Relaxed structures from a DFT study of an adatom of S on free-standing monolayer GaS

They can include metastable forms and reference structures, such as a clean host or a free molecule. Learned potentials proposed many of the starting structures, and made any amorphous part.

A slab (Ga72S73, charge +2), relaxed in HSE06:
145
Lattice="21.5908 0 0 -10.7954 18.6982 0 0 0 21" pbc="T T F"
S -8.924 17.617 7.493
S -0.021 2.116 7.567
S 3.601 2.085 7.649
S 7.191 2.081 7.629
S 10.779 2.078 7.621
S 14.361 2.079 7.602
S 17.95 2.103 7.574
S -1.806 5.216 7.619
S 5.398 5.201 7.649
S 8.987 5.2 7.633
S 12.579 5.204 7.617
S 16.176 5.223 7.601
S -3.597 8.318 7.633
S 10.786 8.317 7.634
S 14.386 8.326 7.622
S -5.391 11.424 7.628
S -1.787 11.42 7.641
S 12.588 11.432 7.632
S -7.177 14.524 7.61
S -3.581 14.533 7.624
S 0.013 14.536 7.641
S -5.37 17.651 7.609
S -1.792 17.655 7.627
S 1.794 17.655 7.633
S 5.375 17.653 7.619
S 8.954 17.659 7.576
S 1.803 5.192 7.692
S 0.008 8.306 7.653
S 3.603 8.306 7.665
S 7.193 8.314 7.654
S 1.812 11.42 7.66
S 5.405 11.428 7.667
S 8.991 11.425 7.653
S 3.608 14.539 7.656
S 7.203 14.543 7.698
S 10.789 14.54 7.655
Ga -10.743 18.672 8.407
Ga 17.942 0.036 8.621
Ga 1.779 3.095 8.638
Ga 19.738 3.14 8.622
Ga 16.132 3.153 8.647
Ga -8.961 15.567 8.645
Ga -7.165 18.676 8.642
Ga 7.218 0.001 8.69
Ga 10.791 0.005 8.696
Ga 14.366 0.014 8.689
Ga 5.427 3.133 8.708
Ga 8.995 3.124 8.696
Ga 12.567 3.13 8.681
Ga -0.016 6.247 8.716
Ga 3.627 6.245 8.734
Ga 7.207 6.238 8.716
Ga 10.787 6.238 8.696
Ga 14.369 6.251 8.681
Ga 17.966 6.25 8.688
Ga 1.804 9.349 8.729
Ga 5.404 9.347 8.731
Ga 8.997 9.34 8.718
Ga 12.588 9.347 8.698
Ga -1.799 9.352 8.71
Ga 16.187 9.351 8.696
Ga -7.188 12.448 8.692
Ga 7.202 12.437 8.739
Ga 10.796 12.434 8.712
Ga -3.589 12.458 8.699
Ga 0.006 12.462 8.715
Ga 3.602 12.462 8.73
Ga -5.373 15.568 8.678
Ga -1.788 15.577 8.699
Ga 1.797 15.581 8.711
Ga 5.378 15.59 8.72
Ga 9.005 15.611 8.651
Ga -10.565 18.573 10.828
Ga 17.84 0.125 11.079
Ga 12.56 3.131 11.146
Ga 2.028 3.204 11.132
Ga 16.086 3.179 11.109
Ga 19.611 3.183 11.081
Ga 14.364 6.255 11.146
Ga 9.035 15.348 11.146
Ga -8.948 15.543 11.113
Ga -5.369 15.566 11.14
Ga -7.138 18.677 11.11
Ga 7.222 -0.001 11.153
Ga 10.792 0.006 11.16
Ga 14.358 0.019 11.156
Ga 5.464 3.135 11.173
Ga 9.005 3.123 11.161
Ga -0.014 6.231 11.173
Ga 7.214 6.237 11.181
Ga 10.791 6.236 11.161
Ga 3.641 6.254 11.199
Ga 17.959 6.254 11.155
Ga -1.799 9.347 11.174
Ga 1.8 9.347 11.191
Ga 5.405 9.345 11.196
Ga 9.001 9.334 11.183
Ga 12.594 9.339 11.162
Ga 16.187 9.35 11.16
Ga -7.182 12.445 11.155
Ga 7.199 12.419 11.204
Ga 10.813 12.401 11.177
Ga -3.588 12.457 11.163
Ga 0.005 12.463 11.178
Ga 3.601 12.466 11.193
Ga -1.787 15.578 11.162
Ga 1.801 15.584 11.175
Ga 5.392 15.595 11.177
S -0.174 1.901 12.111
S 9.061 17.897 12.099
S 3.641 2.045 12.238
S 7.214 2.068 12.24
S 10.789 2.08 12.23
S 14.362 2.095 12.215
S 17.89 2.137 12.199
S -1.822 5.174 12.228
S 9.002 5.192 12.239
S 12.587 5.199 12.222
S 16.163 5.213 12.216
S -3.604 8.307 12.234
S -0.003 8.289 12.249
S 10.801 8.306 12.241
S 14.39 8.315 12.231
S -5.391 11.424 12.231
S -1.795 11.42 12.24
S 12.613 11.416 12.243
S -7.183 14.54 12.21
S -3.591 14.539 12.226
S 0.007 14.543 12.24
S 10.847 14.523 12.244
S -8.974 17.649 12.174
S -5.387 17.651 12.209
S -1.794 17.657 12.23
S 1.798 17.667 12.234
S 5.402 17.69 12.23
S 1.801 5.175 12.257
S 5.415 5.189 12.264
S 3.6 8.309 12.271
S 7.203 8.307 12.257
S 1.802 11.424 12.254
S 5.399 11.425 12.274
S 9.009 11.415 12.267
S 3.614 14.556 12.251
S 7.213 14.551 12.264
S 20.583 0.574 13.507

A slab (Ga72S73, charge +1, net moment 1 μB), relaxed in HSE06:
145
Lattice="21.5908 0 0 -10.7954 18.6982 0 0 0 21" pbc="T T F"
S 0.001 2.089 7.315
S 3.601 2.079 7.318
S 7.197 2.078 7.314
S 10.792 2.079 7.312
S 14.388 2.081 7.314
S 17.986 2.095 7.298
S -1.8 5.196 7.318
S 1.801 5.194 7.316
S 5.398 5.194 7.314
S 8.995 5.193 7.312
S 12.592 5.195 7.311
S 16.19 5.199 7.311
S -3.599 8.311 7.313
S 0 8.31 7.314
S 3.598 8.308 7.314
S 7.196 8.307 7.312
S 10.795 8.308 7.311
S 14.393 8.31 7.313
S -5.397 11.426 7.313
S -1.799 11.427 7.313
S 1.799 11.425 7.313
S 5.396 11.421 7.312
S 8.996 11.42 7.315
S 12.597 11.421 7.311
S -7.195 14.541 7.318
S -3.599 14.544 7.314
S -0.001 14.543 7.313
S 3.596 14.542 7.315
S 7.186 14.529 7.3
S 10.807 14.529 7.299
S -8.986 17.654 7.315
S -5.397 17.66 7.315
S -1.801 17.66 7.314
S 1.793 17.661 7.312
S 5.38 17.657 7.299
S 8.985 17.654 7.335
Ga 0.01 0.006 8.308
Ga 17.957 0.02 8.32
Ga 8.997 15.543 8.318
Ga 3.617 0.008 8.381
Ga 7.202 0.004 8.381
Ga 10.789 0.005 8.379
Ga 14.374 0.007 8.374
Ga -1.808 3.128 8.373
Ga 1.816 3.128 8.381
Ga 5.408 3.122 8.382
Ga 8.996 3.119 8.38
Ga 12.583 3.123 8.379
Ga 16.177 3.131 8.374
Ga -3.605 6.24 8.379
Ga 0.004 6.239 8.381
Ga 3.605 6.235 8.381
Ga 7.199 6.231 8.38
Ga 10.792 6.231 8.379
Ga 14.386 6.236 8.379
Ga -5.399 9.348 8.38
Ga 1.8 9.348 8.38
Ga 5.399 9.341 8.38
Ga 8.996 9.336 8.379
Ga 12.593 9.341 8.379
Ga -1.799 9.351 8.379
Ga 7.193 12.445 8.375
Ga 10.8 12.444 8.375
Ga -7.194 12.457 8.38
Ga -3.597 12.464 8.379
Ga -0.001 12.465 8.379
Ga 3.596 12.458 8.378
Ga -8.99 15.569 8.373
Ga -5.39 15.582 8.381
Ga -1.799 15.583 8.38
Ga 1.791 15.583 8.378
Ga 5.389 15.578 8.367
Ga 3.641 0.012 10.846
Ga 7.207 0.004 10.844
Ga 10.787 0.005 10.842
Ga 14.356 0.011 10.84
Ga 0.193 0.11 10.772
Ga 17.821 0.117 10.776
Ga -1.806 3.131 10.834
Ga 1.831 3.147 10.846
Ga 5.412 3.125 10.845
Ga 8.996 3.12 10.843
Ga 12.581 3.125 10.841
Ga 16.164 3.148 10.841
Ga -3.603 6.241 10.841
Ga 0.003 6.241 10.842
Ga 3.607 6.239 10.844
Ga 7.2 6.231 10.843
Ga 10.792 6.231 10.842
Ga 14.385 6.239 10.841
Ga -5.398 9.349 10.842
Ga 5.398 9.339 10.842
Ga 8.996 9.333 10.842
Ga 12.595 9.338 10.841
Ga -1.799 9.352 10.841
Ga 1.799 9.35 10.842
Ga 7.188 12.427 10.841
Ga 10.809 12.424 10.841
Ga -7.192 12.457 10.841
Ga -3.596 12.464 10.841
Ga -0.001 12.465 10.841
Ga 3.595 12.459 10.84
Ga 9.014 15.374 10.774
Ga -8.986 15.569 10.834
Ga -5.388 15.58 10.842
Ga -1.798 15.582 10.842
Ga 1.792 15.582 10.84
Ga 5.39 15.578 10.828
S 8.958 17.64 11.713
S 0.009 2.092 11.915
S 3.608 2.083 11.915
S 7.2 2.079 11.913
S 10.792 2.079 11.911
S 14.386 2.083 11.908
S 17.979 2.099 11.92
S -1.8 5.192 11.905
S 1.802 5.203 11.916
S 5.4 5.196 11.913
S 8.996 5.194 11.911
S 12.592 5.196 11.911
S 16.188 5.205 11.914
S -3.597 8.312 11.909
S 0 8.312 11.91
S 3.598 8.311 11.912
S 7.197 8.307 11.911
S 10.796 8.307 11.911
S 14.395 8.311 11.91
S -5.396 11.427 11.91
S -1.798 11.427 11.909
S 1.8 11.428 11.909
S 5.393 11.42 11.913
S 8.997 11.417 11.908
S 12.602 11.417 11.914
S -7.198 14.544 11.906
S -3.597 14.542 11.91
S 0.002 14.543 11.909
S 3.605 14.547 11.901
S 7.195 14.528 11.908
S 10.808 14.521 11.921
S -8.979 17.659 11.916
S -5.388 17.657 11.916
S -1.799 17.658 11.912
S 1.79 17.659 11.912
S 5.382 17.665 11.909
S 9.043 17.685 13.702

A slab (Ga72S73, charge +1, net moment 1 μB), relaxed in HSE06:
145
Lattice="21.5908 0 0 -10.7954 18.6982 0 0 0 21" pbc="T T F"
S -0.011 2.105 7.408
S 3.592 2.098 7.384
S 7.193 2.08 7.396
S 10.791 2.079 7.386
S 14.387 2.081 7.393
S 17.983 2.081 7.414
S -1.808 5.196 7.41
S 1.797 5.186 7.431
S 5.396 5.199 7.395
S 8.991 5.197 7.388
S 12.587 5.196 7.387
S 16.184 5.195 7.392
S -3.6 8.31 7.387
S 0 8.305 7.399
S 3.596 8.309 7.398
S 7.192 8.311 7.397
S 10.789 8.311 7.389
S 14.389 8.31 7.386
S -5.395 11.418 7.382
S -1.796 11.421 7.39
S 1.801 11.424 7.398
S 5.396 11.427 7.399
S 8.99 11.423 7.397
S 12.588 11.426 7.396
S -7.178 14.521 7.354
S -3.592 14.538 7.389
S 0.005 14.54 7.391
S 3.602 14.543 7.4
S 7.201 14.547 7.433
S 10.772 14.535 7.385
S -8.978 17.647 7.448
S -5.37 17.651 7.354
S -1.791 17.658 7.382
S 1.797 17.658 7.388
S 5.39 17.663 7.412
S 8.966 17.652 7.413
Ga 3.656 0.016 8.397
Ga 7.215 -0.002 8.446
Ga 21.566 0.014 8.44
Ga -7.189 12.448 8.447
Ga 12.607 15.521 8.397
Ga -5.392 15.576 8.433
Ga 10.798 0.004 8.453
Ga 14.374 0.008 8.461
Ga 17.968 0.008 8.472
Ga 1.795 3.111 8.475
Ga 5.404 3.129 8.458
Ga 9 3.123 8.454
Ga 12.585 3.123 8.455
Ga 16.171 3.127 8.464
Ga 19.772 3.13 8.47
Ga -0.009 6.24 8.474
Ga 3.607 6.242 8.47
Ga 7.199 6.236 8.461
Ga 10.79 6.234 8.455
Ga 14.382 6.235 8.455
Ga 17.974 6.242 8.459
Ga -1.802 9.347 8.46
Ga 1.798 9.349 8.466
Ga 5.395 9.349 8.465
Ga 8.993 9.343 8.461
Ga 12.589 9.34 8.455
Ga 16.19 9.342 8.452
Ga -3.595 12.455 8.451
Ga 0.001 12.463 8.459
Ga 3.597 12.464 8.467
Ga 7.192 12.451 8.472
Ga 10.786 12.451 8.459
Ga -1.79 15.581 8.452
Ga 1.799 15.582 8.461
Ga 5.386 15.583 8.477
Ga 8.996 15.585 8.478
Ga 3.798 0.096 10.844
Ga 12.61 15.358 10.843
Ga 7.234 0 10.913
Ga 10.797 0.004 10.915
Ga 14.359 0.009 10.922
Ga 17.918 0.047 10.93
Ga 1.839 3.114 10.942
Ga 5.422 3.141 10.925
Ga 9.003 3.125 10.916
Ga 12.579 3.125 10.918
Ga 16.147 3.141 10.927
Ga 19.713 3.155 10.929
Ga -0.01 6.241 10.932
Ga 3.609 6.246 10.929
Ga 7.202 6.237 10.924
Ga 10.79 6.234 10.918
Ga 14.377 6.239 10.918
Ga 17.965 6.255 10.92
Ga -1.802 9.349 10.923
Ga 1.797 9.35 10.928
Ga 5.394 9.349 10.928
Ga 8.993 9.339 10.924
Ga 12.589 9.336 10.917
Ga 16.189 9.343 10.914
Ga 7.189 12.447 10.931
Ga 10.785 12.428 10.926
Ga 14.411 12.43 10.913
Ga -3.595 12.456 10.912
Ga 0 12.463 10.92
Ga 3.595 12.464 10.929
Ga 9.017 15.544 10.944
Ga -5.389 15.575 10.899
Ga -1.791 15.58 10.913
Ga 1.796 15.582 10.924
Ga 5.384 15.584 10.935
S -8.952 17.631 11.603
S 3.621 2.071 12.021
S 7.203 2.076 11.981
S 10.789 2.078 11.986
S 14.371 2.084 11.994
S 17.953 2.099 12.016
S -1.829 5.221 11.993
S 1.804 5.193 11.989
S 5.402 5.2 12
S 8.995 5.195 11.99
S 12.585 5.198 11.988
S 16.175 5.208 11.994
S -3.607 8.32 11.992
S -0.004 8.312 11.997
S 3.596 8.313 12
S 7.194 8.31 11.993
S 10.793 8.308 11.99
S 14.389 8.312 11.986
S -5.391 11.417 11.987
S -1.801 11.427 11.987
S 1.796 11.427 11.993
S 5.392 11.424 12.001
S 8.992 11.417 12.001
S 12.598 11.419 11.982
S -7.176 14.517 11.994
S -3.602 14.543 11.969
S -0.003 14.541 11.987
S 3.593 14.543 11.999
S 7.198 14.535 11.991
S 10.812 14.523 12.022
S -5.366 17.652 11.994
S -1.789 17.656 11.987
S 1.785 17.659 11.993
S 5.358 17.669 11.995
S -0.049 2.298 12.16
S 8.779 17.589 12.16
Ga 21.427 0.092 12.388
S -9.359 17.867 13.646

A slab (Ga72S73, net moment 2 μB), relaxed in HSE06:
145
Lattice="21.5908 0 0 -10.7954 18.6982 0 0 0 21" pbc="T T F"
S 0 2.106 6.758
S 3.599 2.078 6.765
S 7.198 2.079 6.755
S 10.797 2.078 6.754
S 14.396 2.08 6.759
S 17.996 2.079 6.773
S -1.801 5.19 6.779
S 1.801 5.194 6.771
S 5.4 5.194 6.755
S 8.998 5.195 6.752
S 12.596 5.195 6.754
S 16.193 5.193 6.761
S -3.598 8.311 6.758
S -0.001 8.308 6.76
S 3.598 8.312 6.753
S 7.198 8.312 6.754
S 10.797 8.311 6.754
S 14.395 8.311 6.758
S -5.397 11.427 6.758
S -1.801 11.426 6.76
S 1.798 11.426 6.758
S 5.396 11.426 6.753
S 8.999 11.428 6.759
S 12.594 11.427 6.761
S -7.202 14.544 6.779
S -3.601 14.544 6.76
S -0.001 14.543 6.758
S 3.598 14.543 6.758
S 7.197 14.54 6.77
S 10.798 14.546 6.773
S -8.972 17.646 6.759
S 8.971 17.645 6.765
S -5.397 17.661 6.771
S -1.798 17.658 6.753
S 1.797 17.658 6.752
S 5.395 17.661 6.77
Ga 0.002 0.001 7.795
Ga 3.602 0.003 7.835
Ga 7.205 0.003 7.823
Ga 10.795 -0.001 7.819
Ga 14.384 0.002 7.825
Ga 17.985 0.002 7.836
Ga -1.798 3.115 7.848
Ga 1.804 3.118 7.835
Ga 5.402 3.119 7.823
Ga 8.999 3.119 7.819
Ga 12.594 3.118 7.821
Ga 16.192 3.118 7.83
Ga 0.001 6.235 7.835
Ga 3.605 6.238 7.823
Ga 7.2 6.234 7.819
Ga 10.797 6.234 7.82
Ga 14.393 6.233 7.823
Ga 17.987 6.238 7.83
Ga -5.397 9.35 7.824
Ga -1.8 9.348 7.826
Ga 1.799 9.348 7.824
Ga 5.397 9.349 7.819
Ga 8.998 9.348 7.821
Ga 12.595 9.348 7.823
Ga -3.599 12.466 7.826
Ga -0.001 12.465 7.824
Ga 3.598 12.464 7.823
Ga 7.194 12.456 7.825
Ga 10.796 12.463 7.83
Ga 14.395 12.458 7.83
Ga -8.997 15.584 7.848
Ga -5.395 15.581 7.835
Ga -1.8 15.583 7.824
Ga 1.798 15.582 7.823
Ga 5.394 15.58 7.83
Ga 8.994 15.575 7.837
Ga 3.602 0.029 10.294
Ga 7.206 0.002 10.283
Ga 10.794 -0.001 10.281
Ga 14.38 0 10.284
Ga 17.973 0.028 10.295
Ga 1.826 3.106 10.294
Ga 5.414 3.126 10.285
Ga 9.001 3.119 10.28
Ga 12.592 3.119 10.282
Ga 16.183 3.124 10.293
Ga 19.775 3.101 10.311
Ga -3.603 6.239 10.29
Ga 0.001 6.232 10.294
Ga 3.605 6.24 10.283
Ga 7.202 6.235 10.28
Ga 10.796 6.233 10.281
Ga 14.392 6.234 10.285
Ga -1.799 9.348 10.288
Ga 1.799 9.348 10.286
Ga 5.396 9.348 10.281
Ga 8.997 9.346 10.282
Ga 12.595 9.346 10.285
Ga -5.396 9.35 10.286
Ga -7.194 12.459 10.29
Ga -3.599 12.466 10.288
Ga -0.001 12.465 10.285
Ga 3.597 12.464 10.285
Ga 7.19 12.453 10.284
Ga 10.796 12.453 10.293
Ga -5.398 15.584 10.294
Ga -1.8 15.582 10.286
Ga 1.797 15.582 10.285
Ga 5.395 15.581 10.29
Ga 9.011 15.551 10.296
Ga 12.573 15.576 10.311
S 7.206 2.081 11.349
S 10.796 2.078 11.346
S 1.813 5.2 11.344
S 5.405 5.2 11.349
S 8.999 5.196 11.347
S 12.593 5.195 11.349
S 7.197 8.311 11.346
S 10.795 8.308 11.349
S 1.798 11.426 11.35
S -0.001 14.543 11.349
S 7.19 14.524 11.347
S -5.385 17.668 11.344
S 5.378 17.663 11.347
S 3.619 2.09 11.37
S 14.387 2.079 11.352
S 17.977 2.084 11.38
S -1.808 5.2 11.35
S 16.188 5.199 11.356
S -3.6 8.314 11.356
S 0.001 8.311 11.355
S 3.601 8.313 11.351
S 14.394 8.31 11.35
S -5.395 11.424 11.356
S -1.799 11.427 11.351
S 5.393 11.42 11.352
S 8.993 11.42 11.352
S 12.596 11.42 11.356
S -7.196 14.532 11.35
S -3.597 14.543 11.355
S 3.595 14.541 11.351
S 10.793 14.526 11.38
S 8.854 17.577 11.426
S -1.796 17.66 11.351
S 1.791 17.659 11.352
S 0.015 2.223 11.456
S -8.863 17.6 11.457
Ga 10.776 18.687 12.057
S 10.524 18.54 14.248

A slab (Ga72S73), relaxed in HSE06:
145
Lattice="21.5908 0 0 -10.7954 18.6982 0 0 0 21" pbc="T T F"
S 0.016 2.247 7.819
S 8.85 17.548 7.819
S -8.9 17.595 7.99
S 3.58 2.075 8.248
S 7.193 2.075 8.198
S 10.798 2.071 8.207
S 14.405 2.066 8.196
S -1.801 5.202 8.196
S 1.796 5.187 8.246
S 5.396 5.189 8.194
S 8.997 5.187 8.204
S 12.599 5.183 8.206
S 16.202 5.177 8.196
S -3.603 8.305 8.206
S -0.003 8.316 8.195
S 3.594 8.305 8.201
S 7.194 8.303 8.207
S 10.794 8.3 8.204
S 14.394 8.299 8.206
S -5.406 11.423 8.201
S -1.808 11.425 8.204
S 1.793 11.422 8.205
S 5.392 11.421 8.2
S 8.992 11.417 8.193
S 12.587 11.418 8.198
S -7.213 14.539 8.226
S -3.607 14.539 8.197
S -0.01 14.539 8.204
S 3.585 14.53 8.195
S 7.195 14.537 8.245
S 10.781 14.547 8.247
S 5.382 17.644 8.195
S -5.41 17.662 8.226
S -1.808 17.655 8.201
S 1.794 17.653 8.207
S 18.042 2.04 8.305
Ga 21.551 0.014 8.416
Ga 1.706 3.065 9.247
Ga 8.987 15.675 9.247
Ga 7.199 0.003 9.271
Ga -1.686 3.09 9.257
Ga 5.405 3.123 9.272
Ga 8.997 3.11 9.268
Ga 12.608 3.103 9.268
Ga 16.197 3.105 9.275
Ga -0.019 6.244 9.271
Ga 3.605 6.232 9.273
Ga 7.195 6.224 9.268
Ga 10.799 6.222 9.269
Ga 14.404 6.215 9.268
Ga 17.996 6.221 9.269
Ga -1.802 9.345 9.268
Ga 1.793 9.344 9.269
Ga 5.39 9.345 9.268
Ga 8.995 9.342 9.268
Ga 12.593 9.338 9.268
Ga 16.192 9.343 9.269
Ga 7.194 12.447 9.272
Ga 10.786 12.442 9.271
Ga 14.385 12.449 9.27
Ga -3.607 12.463 9.268
Ga -0.007 12.461 9.269
Ga 3.592 12.46 9.268
Ga -9.012 15.612 9.262
Ga -5.398 15.573 9.272
Ga -1.808 15.578 9.268
Ga 1.794 15.574 9.268
Ga 5.371 15.58 9.27
Ga 7.268 18.601 9.257
Ga -7.239 18.684 9.262
Ga -0.003 18.689 9.269
Ga 3.603 18.688 9.269
S 20.956 0.361 10.5
Ga 7.199 0.003 11.729
Ga -1.686 3.09 11.743
Ga 5.406 3.124 11.727
Ga 8.997 3.11 11.731
Ga 12.608 3.103 11.731
Ga 16.197 3.105 11.724
Ga -0.02 6.244 11.729
Ga 3.605 6.232 11.726
Ga 7.195 6.224 11.731
Ga 10.799 6.222 11.73
Ga 14.404 6.215 11.731
Ga 17.996 6.221 11.73
Ga -1.802 9.345 11.731
Ga 1.793 9.344 11.731
Ga 5.39 9.345 11.731
Ga 8.995 9.342 11.731
Ga 12.593 9.338 11.731
Ga 16.192 9.343 11.73
Ga 7.194 12.447 11.726
Ga 10.786 12.442 11.726
Ga 14.385 12.449 11.728
Ga -3.607 12.463 11.731
Ga -0.007 12.461 11.73
Ga 3.592 12.46 11.73
Ga -9.013 15.612 11.737
Ga -5.398 15.573 11.727
Ga -1.808 15.577 11.731
Ga 1.794 15.574 11.731
Ga 5.371 15.58 11.729
Ga 7.268 18.601 11.743
Ga -7.24 18.684 11.738
Ga -0.003 18.689 11.73
Ga 3.603 18.688 11.73
Ga 1.706 3.065 11.753
Ga 8.987 15.674 11.752
Ga 21.551 0.014 12.584
S 18.041 2.04 12.695
S 3.58 2.075 12.752
S 7.193 2.075 12.801
S 10.798 2.07 12.793
S 14.405 2.066 12.803
S -1.802 5.202 12.804
S 1.796 5.187 12.754
S 5.396 5.189 12.806
S 8.997 5.187 12.795
S 12.599 5.183 12.794
S 16.201 5.177 12.803
S -3.603 8.305 12.792
S -0.003 8.316 12.804
S 3.594 8.305 12.799
S 7.194 8.304 12.792
S 10.794 8.3 12.795
S 14.394 8.299 12.792
S -5.406 11.423 12.797
S -1.808 11.425 12.795
S 1.793 11.422 12.794
S 5.392 11.421 12.798
S 8.992 11.418 12.805
S 12.587 11.418 12.8
S -7.213 14.539 12.772
S -3.607 14.539 12.802
S -0.01 14.539 12.795
S 3.585 14.53 12.804
S 7.194 14.537 12.753
S 10.781 14.546 12.751
S 5.382 17.644 12.804
S -5.41 17.662 12.773
S -1.808 17.655 12.798
S 1.794 17.653 12.792
S -8.9 17.595 13.01
S 0.016 2.247 13.181
S 8.85 17.547 13.18

A slab (Ga72S73, charge -1, net moment 1 μB), relaxed in HSE06:
145
Lattice="21.5908 0 0 -10.7954 18.6982 0 0 0 21" pbc="T T F"
S 7.21 2.067 7.498
S 10.805 2.07 7.494
S 14.401 2.066 7.501
S 5.399 5.203 7.498
S 9.011 5.195 7.494
S 12.619 5.194 7.509
S 16.225 5.195 7.544
S 3.589 8.313 7.518
S 7.206 8.317 7.493
S 10.814 8.316 7.504
S 14.411 8.311 7.534
S 1.783 11.416 7.533
S 5.389 11.427 7.494
S 9.008 11.435 7.51
S 12.605 11.434 7.537
S -0.02 14.534 7.529
S 3.584 14.535 7.517
S 7.188 14.543 7.503
S 10.81 14.555 7.55
S 1.788 17.649 7.513
S 5.392 17.647 7.522
S -1.819 17.653 7.53
S 3.59 2.076 7.619
S 18.013 2.06 7.584
S -1.77 5.163 7.635
S -3.589 8.291 7.58
S -0.007 8.29 7.583
S -5.403 11.429 7.557
S -1.813 11.418 7.551
S -3.621 14.544 7.552
S -7.219 14.567 7.582
S -5.429 17.664 7.576
S 0.038 2.097 7.744
S 1.787 5.168 7.651
S -9.049 17.706 7.695
S 9.022 17.68 7.654
Ga 7.182 0.009 8.604
Ga 10.786 -0.001 8.575
Ga 5.423 3.127 8.581
Ga 9.005 3.112 8.558
Ga 12.605 3.107 8.564
Ga 16.196 3.106 8.592
Ga 3.613 6.235 8.606
Ga 7.202 6.233 8.557
Ga 10.81 6.231 8.563
Ga 14.417 6.225 8.593
Ga -5.389 9.345 8.621
Ga -1.797 9.344 8.637
Ga 1.798 9.339 8.613
Ga 5.398 9.347 8.562
Ga 9.005 9.35 8.563
Ga 12.607 9.349 8.589
Ga -7.2 12.478 8.622
Ga -3.604 12.467 8.619
Ga -0.011 12.459 8.603
Ga 3.591 12.455 8.578
Ga 7.19 12.461 8.562
Ga 10.8 12.473 8.598
Ga -5.409 15.593 8.639
Ga -1.814 15.58 8.602
Ga 1.785 15.575 8.583
Ga 5.389 15.573 8.583
Ga 8.986 15.556 8.605
Ga 3.592 18.692 8.578
Ga 7.168 18.687 8.643
Ga 3.596 0.022 8.698
Ga -3.572 6.206 8.662
Ga 0.008 6.223 8.704
Ga 12.576 15.603 8.677
Ga -0.03 0.057 8.827
Ga 19.789 3.1 8.775
Ga 1.845 3.13 8.88
Ga 10.782 0.001 11.036
Ga 5.472 3.143 11.027
Ga 9.023 3.116 11.018
Ga 12.598 3.107 11.024
Ga 16.17 3.098 11.042
Ga 7.217 6.241 11.019
Ga 10.813 6.232 11.023
Ga 9.008 9.347 11.023
Ga 5.408 9.358 11.022
Ga 7.175 12.434 11.022
Ga 3.589 12.454 11.039
Ga 8.935 15.474 11.049
Ga 1.779 15.575 11.043
Ga 5.371 15.558 11.047
Ga 3.569 18.688 11.043
Ga 7.19 0.016 11.069
Ga -3.563 6.193 11.125
Ga 14.415 6.223 11.054
Ga 3.649 6.276 11.056
Ga -5.389 9.345 11.081
Ga 12.605 9.345 11.05
Ga -1.799 9.354 11.097
Ga 1.807 9.35 11.076
Ga -7.201 12.478 11.084
Ga -3.604 12.472 11.08
Ga -0.011 12.464 11.065
Ga 10.799 12.463 11.059
Ga -5.408 15.598 11.099
Ga -1.812 15.583 11.063
Ga 12.569 15.613 11.136
Ga 7.121 18.67 11.096
Ga 3.599 0.056 11.155
Ga 0.024 6.242 11.164
Ga -1.64 3.07 11.251
Ga 10.662 18.646 11.318
Ga 1.701 3.172 11.408
S 7.263 2.095 12.115
S 10.807 2.078 12.096
S 14.36 2.063 12.108
S 17.896 2.052 12.122
S 5.451 5.22 12.108
S 9.019 5.198 12.08
S 12.6 5.186 12.094
S 16.185 5.171 12.138
S 7.214 8.319 12.084
S 10.801 8.305 12.097
S 14.393 8.302 12.126
S 3.64 8.36 12.124
S -5.403 11.429 12.143
S -1.807 11.442 12.147
S 1.797 11.438 12.123
S 5.391 11.417 12.102
S 8.988 11.415 12.095
S 12.591 11.416 12.128
S -3.601 14.547 12.145
S -0.012 14.544 12.123
S 3.57 14.525 12.106
S 7.137 14.468 12.122
S 1.771 17.65 12.105
S 5.321 17.616 12.135
S -1.8 17.662 12.116
S 3.775 2.127 12.15
S -1.776 5.205 12.246
S 1.895 5.374 12.218
S -3.6 8.311 12.156
S 0.004 8.36 12.174
S -7.205 14.547 12.165
S 10.766 14.517 12.153
S 8.828 17.469 12.164
S -9.003 17.676 12.237
S -5.381 17.663 12.168
S -0.747 1.565 12.917
S 1.007 2.373 13.507
